Relaxed structures from a DFT study of Fe on Cu's site at the 1/2⟨110⟩ edge dislocation in Cu (Fm-3m)

They can include metastable forms and reference structures, such as a clean host or a free molecule. Learned potentials proposed many of the starting structures, and made any amorphous part.

The defect in the dipole's cell (Cu743Fe, net moment 2.7 μB), relaxed in PBEsol with the first 508 atoms held:
744
Lattice="39.2928 0 0 0.0652 24.6673 2.1821 0 0 8.7284" pbc="T T T"
Cu 5.089 1.185 0.643
Cu 7.713 1.241 0.63
Cu 12.999 1.242 0.629
Cu 15.63 1.194 0.639
Cu 10.354 1.254 0.627
Cu 18.799 7.198 0.646
Cu 36.534 0.855 0.705
Cu 39.145 0.963 0.687
Cu 2.47 1.083 0.664
Cu 4.413 7.314 0.707
Cu 16.393 7.328 0.745
Cu 6.801 7.376 0.841
Cu 14.007 7.36 0.882
Cu 9.194 7.347 0.952
Cu 11.606 7.337 0.968
Cu 11.69 3.262 1.247
Cu 1.09 3.043 1.344
Cu 3.714 3.163 1.313
Cu 6.355 3.248 1.277
Cu 14.358 3.248 1.267
Cu 17.007 3.177 1.303
Cu 9.016 3.266 1.251
Cu 25.071 9.005 1.345
Cu 27.552 8.967 1.328
Cu 30.038 8.955 1.322
Cu 32.524 8.962 1.328
Cu 35.009 8.998 1.342
Cu 35.184 2.846 1.381
Cu 37.776 2.931 1.367
Cu 22.6 9.085 1.366
Cu 37.483 9.075 1.36
Cu 0.648 9.191 1.385
Cu 20.147 9.207 1.397
Cu 3.089 9.328 1.43
Cu 17.708 9.346 1.448
Cu 34.923 15.206 1.37
Cu 37.361 15.303 1.44
Cu 5.526 9.432 1.498
Cu 15.269 9.433 1.52
Cu 0.508 15.44 1.487
Cu 2.964 15.559 1.514
Cu 5.437 15.64 1.531
Cu 15.375 15.643 1.532
Cu 17.848 15.568 1.511
Cu 7.921 15.679 1.546
Cu 12.893 15.679 1.548
Cu 10.399 9.442 1.607
Cu 12.832 9.444 1.587
Cu 7.966 9.455 1.571
Cu 10.407 15.689 1.554
Cu 10.356 5.27 1.825
Cu 13.034 5.269 1.841
Cu 4.961 5.233 1.935
Cu 15.742 5.24 1.909
Cu 7.671 5.276 1.856
Cu 38.989 5.01 2.039
Cu 2.3 5.124 2.001
Cu 18.425 5.138 1.986
Cu 33.853 4.858 2.071
Cu 36.414 4.918 2.061
Cu 28.811 11.034 2.053
Cu 31.277 11.031 2.054
Cu 33.744 11.046 2.075
Cu 23.883 11.112 2.106
Cu 26.346 11.054 2.075
Cu 36.209 11.102 2.103
Cu 21.429 11.22 2.137
Cu 38.665 11.208 2.132
Cu 1.818 11.341 2.164
Cu 18.982 11.357 2.171
Cu 4.266 11.46 2.203
Cu 6.72 11.522 2.248
Cu 16.533 11.468 2.212
Cu 36.041 17.319 2.158
Cu 38.456 17.451 2.243
Cu 37.963 23.549 2.213
Cu 1.288 23.669 2.191
Cu 3.9 23.779 2.171
Cu 6.506 23.856 2.16
Cu 9.114 23.892 2.158
Cu 11.727 23.894 2.159
Cu 14.338 23.862 2.16
Cu 9.175 11.532 2.286
Cu 11.625 11.528 2.291
Cu 14.078 11.518 2.26
Cu 1.626 17.575 2.27
Cu 4.123 17.67 2.273
Cu 6.636 17.729 2.274
Cu 14.188 17.732 2.275
Cu 16.699 17.677 2.273
Cu 9.154 17.755 2.276
Cu 11.671 17.755 2.277
Cu 3.779 1.138 2.835
Cu 6.399 1.22 2.817
Cu 14.316 1.224 2.814
Cu 16.941 1.15 2.831
Cu 9.031 1.251 2.81
Cu 11.678 1.251 2.809
Cu 24.998 6.94 2.784
Cu 27.512 6.899 2.781
Cu 30.03 6.886 2.78
Cu 32.547 6.896 2.782
Cu 35.064 6.934 2.784
Cu 22.495 7.017 2.787
Cu 37.572 7.008 2.784
Cu 0.765 7.115 2.794
Cu 20.02 7.13 2.805
Cu 3.209 7.248 2.841
Cu 32.5 13.112 2.784
Cu 34.956 13.138 2.828
Cu 35.231 0.814 2.894
Cu 37.838 0.906 2.879
Cu 1.16 1.023 2.858
Cu 17.591 7.269 2.869
Cu 37.408 13.226 2.871
Cu 0.561 13.357 2.907
Cu 3.01 13.484 2.937
Cu 17.794 13.494 2.938
Cu 5.608 7.36 2.953
Cu 15.2 7.36 2.996
Cu 5.47 13.57 2.965
Cu 7.936 13.607 2.993
Cu 10.403 13.612 3.007
Cu 12.869 13.604 2.997
Cu 15.334 13.572 2.97
Cu 0.148 19.567 3.039
Cu 2.738 19.674 3.008
Cu 5.306 19.753 2.991
Cu 7.864 19.8 2.985
Cu 10.417 19.815 2.985
Cu 12.971 19.803 2.987
Cu 15.529 19.76 2.993
Cu 12.81 7.347 3.118
Cu 7.995 7.365 3.088
Cu 36.807 19.45 3.092
Cu 10.399 7.336 3.155
Cu 7.683 3.263 3.444
Cu 10.353 3.264 3.428
Cu 13.026 3.259 3.437
Cu 39.077 2.984 3.539
Cu 2.4 3.104 3.512
Cu 5.032 3.214 3.477
Cu 15.685 3.222 3.467
Cu 23.833 9.04 3.537
Cu 26.311 8.982 3.518
Cu 28.795 8.958 3.506
Cu 31.281 8.956 3.506
Cu 33.767 8.975 3.517
Cu 36.248 9.031 3.533
Cu 36.479 2.884 3.558
Cu 21.371 9.142 3.562
Cu 38.715 9.129 3.553
Cu 1.87 9.259 3.587
Cu 18.926 9.278 3.602
Cu 4.307 9.389 3.643
Cu 36.143 15.245 3.589
Cu 38.58 15.371 3.648
Cu 14.05 9.445 3.74
Cu 16.489 9.4 3.664
Cu 6.747 9.452 3.719
Cu 1.733 15.503 3.684
Cu 4.199 15.605 3.705
Cu 16.613 15.611 3.704
Cu 6.678 15.664 3.721
Cu 9.164 15.687 3.733
Cu 11.65 15.686 3.735
Cu 14.135 15.665 3.723
Cu 38.032 21.527 3.731
Cu 1.356 21.648 3.703
Cu 3.956 21.751 3.683
Cu 6.545 21.821 3.673
Cu 14.296 21.827 3.674
Cu 9.128 21.856 3.671
Cu 11.711 21.858 3.672
Cu 9.183 9.448 3.778
Cu 11.615 9.441 3.786
Cu 9.018 5.274 4.016
Cu 11.693 5.269 4.009
Cu 17.093 5.196 4.133
Cu 6.315 5.265 4.074
Cu 14.385 5.262 4.051
Cu 35.132 4.884 4.25
Cu 37.699 4.961 4.234
Cu 0.993 5.065 4.204
Cu 19.741 5.077 4.194
Cu 3.622 5.183 4.154
Cu 27.579 11.041 4.244
Cu 30.044 11.031 4.232
Cu 32.511 11.035 4.245
Cu 32.575 4.841 4.255
Cu 25.114 11.077 4.273
Cu 34.978 11.068 4.271
Cu 37.438 11.149 4.3
Cu 22.654 11.16 4.304
Cu 0.595 11.273 4.329
Cu 20.205 11.288 4.336
Cu 5.203 23.822 4.347
Cu 15.642 23.831 4.346
Cu 7.809 23.879 4.34
Cu 10.42 23.897 4.341
Cu 13.033 23.882 4.341
Cu 3.041 11.406 4.365
Cu 17.758 11.419 4.373
Cu 5.492 11.499 4.407
Cu 15.305 11.501 4.418
Cu 37.243 17.382 4.391
Cu 0.389 17.517 4.444
Cu 36.653 23.495 4.406
Cu 39.272 23.609 4.384
Cu 2.595 23.727 4.363
Cu 7.948 11.531 4.452
Cu 10.4 11.53 4.475
Cu 12.851 11.526 4.461
Cu 2.872 17.626 4.455
Cu 5.379 17.704 4.455
Cu 7.895 17.745 4.457
Cu 12.93 17.747 4.459
Cu 15.445 17.709 4.456
Cu 10.413 17.758 4.459
Cu 2.47 1.083 5.029
Cu 5.089 1.185 5.007
Cu 7.713 1.241 4.994
Cu 12.999 1.242 4.993
Cu 15.63 1.194 5.003
Cu 10.354 1.254 4.991
Cu 26.254 6.915 4.964
Cu 28.771 6.889 4.962
Cu 31.288 6.888 4.963
Cu 33.806 6.911 4.966
Cu 23.744 6.974 4.967
Cu 36.32 6.966 4.966
Cu 21.253 7.069 4.975
Cu 38.819 7.058 4.969
Cu 1.993 7.179 4.992
Cu 18.799 7.198 5.011
Cu 33.728 13.119 4.987
Cu 36.183 13.174 5.033
Cu 36.534 0.855 5.07
Cu 39.145 0.963 5.051
Cu 4.413 7.314 5.071
Cu 16.393 7.328 5.109
Cu 38.631 13.289 5.072
Cu 1.784 13.423 5.105
Cu 19.02 13.436 5.105
Cu 4.239 13.533 5.133
Cu 16.565 13.54 5.136
Cu 6.801 7.376 5.206
Cu 14.007 7.36 5.246
Cu 6.703 13.594 5.162
Cu 9.17 13.612 5.185
Cu 11.636 13.61 5.187
Cu 14.101 13.593 5.167
Cu 38.132 19.508 5.243
Cu 1.447 19.623 5.204
Cu 4.023 19.717 5.18
Cu 6.586 19.781 5.169
Cu 9.141 19.811 5.166
Cu 11.694 19.812 5.167
Cu 14.249 19.785 5.171
Cu 9.194 7.347 5.316
Cu 11.606 7.337 5.332
Cu 6.355 3.248 5.641
Cu 14.358 3.248 5.632
Cu 9.016 3.266 5.615
Cu 11.69 3.262 5.612
Cu 35.184 2.846 5.746
Cu 37.776 2.931 5.731
Cu 1.09 3.043 5.708
Cu 3.714 3.163 5.677
Cu 17.007 3.177 5.668
Cu 25.071 9.005 5.709
Cu 27.552 8.967 5.693
Cu 30.038 8.955 5.686
Cu 32.524 8.962 5.692
Cu 35.009 8.998 5.707
Cu 22.6 9.085 5.73
Cu 37.483 9.075 5.724
Cu 34.923 15.206 5.734
Cu 0.648 9.191 5.75
Cu 20.147 9.207 5.761
Cu 3.089 9.328 5.794
Cu 17.708 9.346 5.812
Cu 37.361 15.303 5.804
Cu 5.526 9.432 5.862
Cu 15.269 9.433 5.884
Cu 7.966 9.455 5.936
Cu 0.508 15.44 5.851
Cu 2.964 15.559 5.878
Cu 5.437 15.64 5.896
Cu 15.375 15.643 5.896
Cu 17.848 15.568 5.875
Cu 7.921 15.679 5.91
Cu 10.407 15.689 5.918
Cu 12.893 15.679 5.912
Cu 36.717 21.469 5.93
Cu 39.343 21.589 5.898
Cu 2.658 21.703 5.874
Cu 5.251 21.791 5.859
Cu 7.837 21.843 5.854
Cu 13.003 21.847 5.855
Cu 15.589 21.798 5.86
Cu 10.42 21.861 5.854
Cu 10.399 9.442 5.971
Cu 12.832 9.444 5.951
Cu 7.671 5.276 6.22
Cu 10.356 5.27 6.189
Cu 13.034 5.268 6.205
Cu 18.425 5.138 6.35
Cu 4.961 5.233 6.299
Cu 15.742 5.24 6.273
Cu 33.853 4.858 6.435
Cu 36.414 4.918 6.425
Cu 38.989 5.01 6.403
Cu 2.3 5.124 6.365
Cu 28.811 11.034 6.417
Cu 31.277 11.031 6.418
Cu 33.744 11.046 6.439
Cu 26.346 11.054 6.439
Cu 23.883 11.112 6.471
Cu 36.209 11.102 6.468
Cu 21.429 11.22 6.501
Cu 38.665 11.208 6.496
Cu 1.818 11.341 6.528
Cu 18.982 11.357 6.535
Cu 36.041 17.319 6.522
Cu 3.9 23.779 6.536
Cu 6.506 23.856 6.524
Cu 9.114 23.892 6.523
Cu 11.727 23.894 6.523
Cu 14.338 23.862 6.525
Cu 4.266 11.46 6.567
Cu 6.72 11.522 6.612
Cu 9.175 11.532 6.65
Cu 14.078 11.518 6.624
Cu 16.533 11.468 6.577
Cu 38.456 17.451 6.607
Cu 1.626 17.575 6.634
Cu 4.123 17.67 6.637
Cu 6.636 17.729 6.638
Cu 14.188 17.732 6.639
Cu 16.699 17.677 6.637
Cu 9.154 17.755 6.641
Cu 11.671 17.755 6.642
Cu 37.963 23.549 6.577
Cu 1.288 23.669 6.555
Cu 11.625 11.528 6.655
Cu 24.998 6.94 7.148
Cu 27.512 6.899 7.145
Cu 30.03 6.886 7.144
Cu 32.547 6.896 7.146
Cu 35.064 6.934 7.148
Cu 37.572 7.008 7.148
Cu 32.5 13.112 7.148
Cu 37.838 0.906 7.243
Cu 1.16 1.023 7.222
Cu 3.779 1.138 7.199
Cu 6.399 1.22 7.181
Cu 14.316 1.224 7.178
Cu 16.941 1.15 7.195
Cu 9.031 1.251 7.173
Cu 11.678 1.251 7.173
Cu 22.495 7.017 7.151
Cu 0.765 7.115 7.157
Cu 20.02 7.13 7.168
Cu 3.209 7.248 7.204
Cu 17.591 7.269 7.233
Cu 34.956 13.138 7.192
Cu 37.408 13.226 7.235
Cu 35.231 0.814 7.258
Cu 5.608 7.36 7.316
Cu 0.561 13.357 7.271
Cu 3.01 13.484 7.302
Cu 17.794 13.494 7.303
Cu 5.47 13.57 7.33
Cu 15.334 13.572 7.334
Cu 7.864 19.8 7.349
Cu 10.417 19.815 7.349
Cu 15.2 7.36 7.36
Cu 7.936 13.607 7.357
Cu 10.403 13.612 7.371
Cu 12.869 13.604 7.362
Cu 0.148 19.567 7.403
Cu 2.738 19.674 7.372
Cu 5.306 19.753 7.355
Cu 12.971 19.803 7.351
Cu 15.529 19.76 7.357
Cu 10.399 7.336 7.519
Cu 12.809 7.347 7.482
Cu 7.995 7.365 7.452
Cu 36.807 19.45 7.456
Cu 5.032 3.214 7.841
Cu 15.685 3.222 7.83
Cu 7.683 3.263 7.808
Cu 10.353 3.264 7.792
Cu 13.026 3.259 7.801
Cu 36.479 2.884 7.921
Cu 39.077 2.984 7.902
Cu 2.4 3.104 7.875
Cu 23.833 9.04 7.901
Cu 26.311 8.982 7.882
Cu 28.795 8.958 7.869
Cu 31.281 8.956 7.869
Cu 33.767 8.975 7.881
Cu 36.248 9.031 7.896
Cu 21.371 9.142 7.926
Cu 38.715 9.129 7.917
Cu 1.87 9.259 7.951
Cu 18.926 9.278 7.965
Cu 4.307 9.389 8.007
Cu 16.489 9.4 8.028
Cu 36.143 15.245 7.954
Cu 38.58 15.371 8.013
Cu 1.733 15.503 8.049
Cu 3.956 21.751 8.048
Cu 6.545 21.821 8.037
Cu 14.296 21.827 8.038
Cu 9.128 21.856 8.036
Cu 11.711 21.858 8.036
Cu 9.183 9.448 8.142
Cu 14.05 9.445 8.104
Cu 6.747 9.452 8.083
Cu 4.199 15.605 8.07
Cu 16.613 15.611 8.069
Cu 6.678 15.664 8.086
Cu 9.164 15.687 8.098
Cu 11.65 15.686 8.099
Cu 14.135 15.665 8.088
Cu 38.032 21.527 8.095
Cu 1.356 21.648 8.067
Cu 11.615 9.441 8.15
Cu 6.315 5.265 8.438
Cu 9.018 5.274 8.38
Cu 11.693 5.269 8.373
Cu 14.385 5.262 8.414
Cu 3.622 5.183 8.518
Cu 17.093 5.196 8.497
Cu 32.575 4.841 8.619
Cu 35.132 4.884 8.613
Cu 37.699 4.961 8.597
Cu 0.993 5.065 8.568
Cu 19.741 5.077 8.558
Cu 27.579 11.041 8.608
Cu 30.044 11.031 8.596
Cu 32.511 11.035 8.608
Cu 25.114 11.077 8.637
Cu 34.978 11.068 8.635
Cu 37.438 11.149 8.663
Cu 22.654 11.16 8.668
Cu 0.595 11.273 8.693
Cu 20.205 11.288 8.699
Cu 3.041 11.406 8.729
Cu 17.758 11.419 8.737
Cu 39.272 23.609 8.749
Cu 2.595 23.727 8.727
Cu 5.203 23.822 8.711
Cu 15.642 23.831 8.711
Cu 7.809 23.879 8.705
Cu 10.42 23.897 8.706
Cu 13.033 23.882 8.706
Cu 5.492 11.499 8.771
Cu 7.948 11.531 8.816
Cu 10.4 11.53 8.839
Cu 12.851 11.526 8.825
Cu 15.305 11.501 8.782
Cu 37.243 17.382 8.756
Cu 0.389 17.517 8.809
Cu 2.872 17.626 8.82
Cu 5.379 17.704 8.82
Cu 7.895 17.745 8.822
Cu 12.93 17.747 8.823
Cu 15.445 17.709 8.821
Cu 10.413 17.758 8.824
Cu 36.653 23.495 8.771
Cu 26.254 6.915 9.328
Cu 28.771 6.889 9.326
Cu 31.288 6.888 9.327
Cu 33.806 6.911 9.329
Cu 23.744 6.974 9.331
Cu 36.32 6.966 9.33
Cu 21.253 7.069 9.338
Cu 38.819 7.058 9.332
Cu 1.993 7.179 9.356
Cu 33.728 13.119 9.352
Cu 36.183 13.174 9.398
Cu 38.631 13.289 9.437
Cu 1.784 13.423 9.47
Cu 19.02 13.436 9.47
Cu 4.239 13.533 9.498
Cu 16.565 13.54 9.501
Cu 6.703 13.594 9.527
Cu 9.17 13.612 9.549
Cu 14.101 13.593 9.532
Cu 4.023 19.717 9.545
Cu 6.586 19.781 9.534
Cu 9.141 19.811 9.531
Cu 11.694 19.812 9.532
Cu 14.249 19.785 9.536
Cu 11.636 13.61 9.552
Cu 38.132 19.508 9.608
Cu 1.447 19.623 9.568
Cu 2.658 21.703 10.239
Cu 5.251 21.791 10.224
Cu 7.837 21.843 10.218
Cu 13.003 21.847 10.22
Cu 15.589 21.798 10.224
Cu 10.42 21.861 10.219
Cu 36.717 21.469 10.295
Cu 39.343 21.589 10.263
Cu 31.32 0.75 0.717
Cu 26.095 0.789 0.714
Cu 28.71 0.755 0.718
Cu 33.928 0.782 0.716
Cu 23.483 0.867 0.705
Cu 20.872 0.975 0.684
Cu 18.252 1.096 0.66
Cu 19.637 3.057 1.339
Cu 27.433 2.8 1.385
Cu 30.018 2.785 1.386
Cu 32.599 2.797 1.386
Cu 22.248 2.943 1.364
Cu 24.846 2.852 1.379
Cu 25.18 15.215 1.363
Cu 22.742 15.31 1.433
Cu 20.303 15.45 1.482
Cu 28.848 17.303 1.911
Cu 31.258 17.299 1.918
Cu 21.043 5.021 2.032
Cu 26.449 17.281 2.006
Cu 33.654 17.269 2.021
Cu 28.744 4.832 2.072
Cu 31.299 4.832 2.074
Cu 23.626 4.925 2.056
Cu 26.189 4.864 2.067
Cu 24.062 17.323 2.144
Cu 21.653 17.46 2.234
Cu 27.432 23.407 2.249
Cu 30.076 23.39 2.249
Cu 32.718 23.4 2.247
Cu 24.801 23.46 2.237
Cu 35.344 23.451 2.234
Cu 22.18 23.559 2.213
Cu 19.561 23.681 2.19
Cu 16.946 23.79 2.17
Cu 19.194 17.586 2.267
Cu 25.143 13.148 2.826
Cu 27.597 13.119 2.782
Cu 30.048 13.114 2.764
Cu 30.013 0.746 2.898
Cu 24.791 0.82 2.893
Cu 27.4 0.764 2.898
Cu 32.625 0.761 2.9
Cu 22.18 0.915 2.877
Cu 19.562 1.036 2.855
Cu 22.69 13.236 2.87
Cu 20.244 13.369 2.907
Cu 20.693 19.578 3.041
Cu 18.099 19.685 3.009
Cu 23.334 19.457 3.099
Cu 26.037 19.385 3.176
Cu 28.735 19.373 3.229
Cu 31.408 19.371 3.226
Cu 34.107 19.375 3.173
Cu 20.946 2.995 3.535
Cu 18.324 3.12 3.504
Cu 26.4 15.201 3.506
Cu 28.835 15.202 3.456
Cu 31.267 15.197 3.458
Cu 33.703 15.19 3.514
Cu 26.14 2.823 3.563
Cu 28.725 2.788 3.567
Cu 31.308 2.785 3.568
Cu 33.891 2.817 3.567
Cu 23.549 2.892 3.555
Cu 23.96 15.252 3.583
Cu 21.523 15.38 3.642
Cu 19.078 15.514 3.68
Cu 22.106 21.536 3.73
Cu 19.487 21.659 3.704
Cu 16.885 21.761 3.683
Cu 24.745 21.43 3.771
Cu 27.4 21.386 3.801
Cu 30.076 21.381 3.808
Cu 32.746 21.379 3.799
Cu 35.398 21.422 3.766
Cu 27.644 17.293 4.131
Cu 30.052 17.309 4.083
Cu 32.459 17.282 4.141
Cu 24.909 4.889 4.246
Cu 22.337 4.969 4.228
Cu 27.468 4.843 4.253
Cu 30.022 4.829 4.255
Cu 25.255 17.286 4.259
Cu 34.846 17.278 4.274
Cu 22.862 17.388 4.38
Cu 20.429 17.527 4.438
Cu 26.115 23.426 4.424
Cu 28.753 23.395 4.431
Cu 31.399 23.392 4.431
Cu 34.033 23.419 4.424
Cu 23.491 23.504 4.408
Cu 20.87 23.62 4.383
Cu 18.252 23.739 4.361
Cu 17.95 17.636 4.453
Cu 20.873 0.974 5.049
Cu 18.251 1.096 5.025
Cu 26.37 13.128 4.984
Cu 28.824 13.116 4.951
Cu 31.274 13.112 4.952
Cu 23.915 13.183 5.031
Cu 31.319 0.749 5.081
Cu 26.095 0.788 5.076
Cu 28.706 0.751 5.081
Cu 33.928 0.782 5.08
Cu 23.487 0.863 5.068
Cu 21.467 13.3 5.072
Cu 22.005 19.517 5.247
Cu 19.391 19.635 5.205
Cu 16.812 19.727 5.182
Cu 24.682 19.412 5.322
Cu 35.464 19.403 5.313
Cu 27.392 19.376 5.395
Cu 30.07 19.374 5.414
Cu 32.754 19.367 5.389
Cu 30.051 15.203 5.632
Cu 27.432 2.799 5.748
Cu 30.016 2.783 5.75
Cu 22.25 2.941 5.728
Cu 24.846 2.851 5.743
Cu 19.638 3.057 5.702
Cu 25.18 15.214 5.728
Cu 27.619 15.197 5.658
Cu 32.484 15.19 5.662
Cu 32.599 2.797 5.75
Cu 22.742 15.311 5.798
Cu 20.303 15.45 5.846
Cu 23.419 21.477 5.933
Cu 20.795 21.599 5.898
Cu 18.184 21.714 5.874
Cu 26.07 21.399 5.969
Cu 28.742 21.382 5.991
Cu 31.41 21.378 5.99
Cu 34.075 21.391 5.966
Cu 28.846 17.306 6.275
Cu 31.259 17.3 6.282
Cu 28.745 4.832 6.436
Cu 31.298 4.831 6.437
Cu 23.626 4.924 6.42
Cu 26.189 4.863 6.432
Cu 21.043 5.02 6.396
Cu 26.448 17.284 6.368
Cu 33.654 17.269 6.385
Cu 24.062 17.326 6.507
Cu 16.947 23.79 6.535
Cu 21.652 17.46 6.599
Cu 19.194 17.586 6.63
Cu 27.432 23.404 6.611
Cu 30.076 23.39 6.614
Cu 32.719 23.4 6.611
Cu 24.802 23.457 6.599
Cu 35.344 23.451 6.599
Cu 22.181 23.559 6.578
Cu 19.56 23.681 6.554
Cu 27.597 13.118 7.146
Cu 30.049 13.113 7.128
Cu 22.181 0.916 7.242
Cu 19.562 1.036 7.218
Cu 25.143 13.147 7.191
Cu 22.69 13.236 7.235
Cu 30.013 0.746 7.263
Cu 24.791 0.82 7.256
Cu 27.4 0.765 7.262
Cu 32.625 0.761 7.263
Cu 20.244 13.37 7.271
Cu 20.692 19.578 7.405
Cu 18.098 19.684 7.374
Cu 26.039 19.383 7.548
Cu 34.108 19.375 7.537
Cu 23.332 19.459 7.461
Cu 28.735 19.375 7.593
Cu 31.409 19.37 7.589
Cu 28.836 15.199 7.819
Cu 31.267 15.198 7.823
Cu 26.14 2.822 7.929
Cu 28.724 2.787 7.932
Cu 31.308 2.786 7.932
Cu 33.891 2.817 7.931
Cu 23.55 2.891 7.919
Cu 20.946 2.996 7.898
Cu 18.324 3.12 7.868
Cu 26.4 15.2 7.869
Cu 33.703 15.189 7.878
Cu 23.96 15.252 7.946
Cu 21.523 15.38 8.007
Cu 19.078 15.514 8.044
Cu 16.885 21.761 8.048
Cu 24.746 21.428 8.133
Cu 35.398 21.422 8.131
Cu 22.105 21.536 8.099
Cu 19.487 21.659 8.066
Cu 27.401 21.384 8.164
Cu 30.076 21.38 8.179
Cu 32.746 21.379 8.161
Cu 30.052 17.309 8.447
Cu 27.645 17.289 8.492
Cu 32.459 17.282 8.505
Cu 27.468 4.843 8.617
Cu 30.021 4.829 8.619
Cu 24.909 4.889 8.61
Cu 22.338 4.968 8.592
Cu 25.256 17.284 8.621
Cu 34.847 17.278 8.638
Cu 22.863 17.388 8.744
Cu 20.871 23.62 8.747
Cu 18.253 23.739 8.726
Cu 20.429 17.526 8.802
Cu 17.95 17.636 8.817
Cu 26.115 23.424 8.791
Cu 28.753 23.394 8.794
Cu 31.398 23.391 8.795
Cu 34.032 23.419 8.789
Cu 23.491 23.504 8.77
Cu 26.37 13.128 9.348
Cu 28.823 13.116 9.315
Cu 31.275 13.11 9.316
Cu 23.916 13.184 9.395
Cu 21.467 13.3 9.436
Cu 16.812 19.727 9.546
Cu 22.004 19.518 9.612
Cu 19.391 19.634 9.569
Cu 24.676 19.409 9.683
Cu 35.464 19.403 9.677
Cu 27.393 19.372 9.758
Cu 30.072 19.374 9.78
Cu 32.754 19.367 9.753
Cu 27.618 15.199 10.021
Cu 30.052 15.2 9.996
Cu 32.484 15.19 10.027
Cu 18.184 21.714 10.238
Fe 26.072 21.399 10.333
Cu 34.075 21.391 10.33
Cu 23.43 21.477 10.297
Cu 20.792 21.599 10.263
Cu 28.73 21.382 10.356
Cu 31.414 21.378 10.354
